Relaxed surfaces of NbTe5 (Cmcm)

Miller indices refer to the conventional cell with roughly a = 3.8 Å, b = 15.0 Å, c = 14.0 Å. A slab's termination, or an adsorbate's site, needn't be the most stable one. Unless it was free, the lattice is the bulk crystal's, which may come from another functional.

A (010) slab (8 Nb and 40 Te atoms), relaxed in r2SCAN+rVV10:
48
Lattice="7.7238 0 0 0 13.7928 0 0 0 27.0251" pbc="T T F"
Te 0.01 9 7.38
Te 3.872 9 7.38
Te 0.01 11.69 7.38
Te 3.872 11.69 7.38
Te 1.949 3.448 8.52
Te 5.811 3.448 8.52
Nb 1.941 10.345 9.093
Nb 5.803 10.345 9.093
Te 0.015 0.94 9.229
Te 3.877 0.94 9.229
Te 0.015 5.957 9.229
Te 3.877 5.957 9.229
Te 1.943 7.831 10.523
Te 5.805 7.831 10.523
Te 1.943 12.858 10.523
Te 5.805 12.858 10.523
Nb 0.019 3.448 10.656
Nb 3.88 3.448 10.656
Te 0.012 10.345 11.224
Te 3.873 10.345 11.224
Te 1.949 2.098 12.362
Te 5.811 2.098 12.362
Te 1.949 4.798 12.362
Te 5.811 4.798 12.362
Te 1.932 8.995 14.663
Te 5.794 8.995 14.663
Te 1.932 11.694 14.663
Te 5.794 11.694 14.663
Te 0.008 3.448 15.801
Te 3.869 3.448 15.801
Nb 0.001 10.345 16.369
Nb 3.862 10.345 16.369
Te 1.938 0.935 16.502
Te 5.8 0.935 16.502
Te 1.938 5.962 16.502
Te 5.8 5.962 16.502
Te 0.004 7.836 17.796
Te 3.866 7.836 17.796
Te 0.004 12.853 17.796
Te 3.866 12.853 17.796
Nb 1.94 3.448 17.932
Nb 5.802 3.448 17.932
Te 1.932 10.345 18.505
Te 5.794 10.345 18.505
Te 0.009 2.103 19.645
Te 3.871 2.103 19.645
Te 0.009 4.793 19.645
Te 3.871 4.793 19.645

A (041) slab (12 Nb and 60 Te atoms), relaxed in r2SCAN+rVV10:
72
Lattice="7.7238 0 0 -1.9357 28.5267 0 0 0 29.0654" pbc="T T F"
Te 1.939 21.471 7.621
Te 5.801 21.471 7.621
Te 1.937 24.214 7.935
Te 5.799 24.214 7.935
Nb 0.007 22.597 9.384
Nb 3.869 22.597 9.384
Te -0.004 19.832 10.093
Te 3.858 19.832 10.093
Te 1.941 0.937 10.622
Te 5.802 0.937 10.622
Te 1.935 26.796 10.588
Te 5.797 26.796 10.588
Te 0.006 6.488 10.96
Te 3.868 6.488 10.96
Te 1.94 22.056 11.427
Te 5.802 22.056 11.427
Te 0.014 24.623 11.369
Te 3.876 24.623 11.369
Te 0.006 9.097 11.598
Te 3.868 9.097 11.598
Te 0.013 3.11 12.024
Te 3.874 3.11 12.024
Nb 0.01 0.294 12.655
Nb 3.872 0.294 12.655
Nb 1.937 7.385 12.948
Nb 5.799 7.385 12.948
Te 1.939 4.587 13.733
Te 5.8 4.587 13.733
Te 0.005 27.051 13.916
Te 3.867 27.051 13.916
Te 1.94 14.227 14.035
Te 5.801 14.227 14.035
Te 0.009 11.615 14.143
Te 3.871 11.615 14.143
Te 0.004 20.007 14.396
Te 3.866 20.007 14.396
Te 1.941 1.114 14.67
Te 5.803 1.114 14.67
Te 1.936 9.507 14.923
Te 5.798 9.507 14.923
Te 0.006 6.894 15.03
Te 3.868 6.894 15.03
Te 0.005 22.597 15.15
Te 3.867 22.597 15.15
Te 0.007 16.534 15.332
Te 3.869 16.534 15.332
Nb 0.008 13.737 16.118
Nb 3.87 13.737 16.118
Nb 1.935 20.828 16.411
Nb 5.797 20.828 16.411
Te 1.933 18.011 17.042
Te 5.795 18.011 17.042
Te 1.939 12.025 17.468
Te 5.801 12.025 17.468
Te 1.931 27.592 17.639
Te 5.793 27.592 17.639
Te -0.004 25.025 17.697
Te 3.857 25.025 17.697
Te 1.939 14.633 18.106
Te 5.801 14.633 18.106
Te 0.005 20.184 18.443
Te 3.867 20.184 18.443
Te 1.937 22.852 18.478
Te 5.798 22.852 18.478
Te 1.95 1.289 18.972
Te 5.811 1.289 18.972
Nb 0.002 27.051 19.681
Nb 3.864 27.051 19.681
Te 1.934 25.434 21.13
Te 5.796 25.434 21.13
Te 1.932 28.177 21.444
Te 5.794 28.177 21.444

A (021) slab (8 Nb and 40 Te atoms), relaxed in r2SCAN+rVV10 with the first 16 atoms held:
48
Lattice="7.7238 0 0 -1.9357 15.5902 0 0 0 27.3665" pbc="T T F"
Nb 0 7.821 11.663
Nb 3.862 7.821 11.663
Te 0.001 4.932 11.755
Te 3.863 4.932 11.755
Te 0.004 1.39 11.967
Te 3.866 1.39 11.967
Te 1.933 6.828 13.547
Te 5.795 6.828 13.547
Te 1.934 11.639 13.819
Te 5.796 11.639 13.819
Te 0.001 9.378 14.097
Te 3.863 9.378 14.097
Te 0.003 14.19 14.37
Te 3.865 14.19 14.37
Te 0.006 4.037 15.95
Te 3.868 4.037 15.95
Te -0.002 14.872 7.507
Te 3.86 14.872 7.507
Te 0.003 1.789 7.907
Te 3.865 1.789 7.907
Te 1.93 12.741 8.016
Te 5.791 12.741 8.016
Te 1.931 7.422 9.528
Te 5.793 7.422 9.528
Te 1.933 3.848 9.735
Te 5.795 3.848 9.735
Nb 1.934 0.933 9.873
Nb 5.796 0.933 9.873
Te 1.929 14.517 10.659
Te 5.791 14.517 10.659
Te 1.931 9.816 10.768
Te 5.793 9.816 10.768
Te 0.008 0.559 16.188
Te 3.87 0.559 16.188
Nb 1.934 13.216 16.261
Nb 5.796 13.216 16.261
Te 0.004 11.217 17.149
Te 3.865 11.217 17.149
Te 0.006 6.555 17.763
Te 3.868 6.555 17.763
Nb 1.937 4.508 17.982
Nb 5.799 4.508 17.982
Te 1.939 1.611 18.173
Te 5.801 1.611 18.173
Te 0.004 13.622 18.384
Te 3.865 13.622 18.384
Te 0.006 3.54 19.876
Te 3.868 3.54 19.876
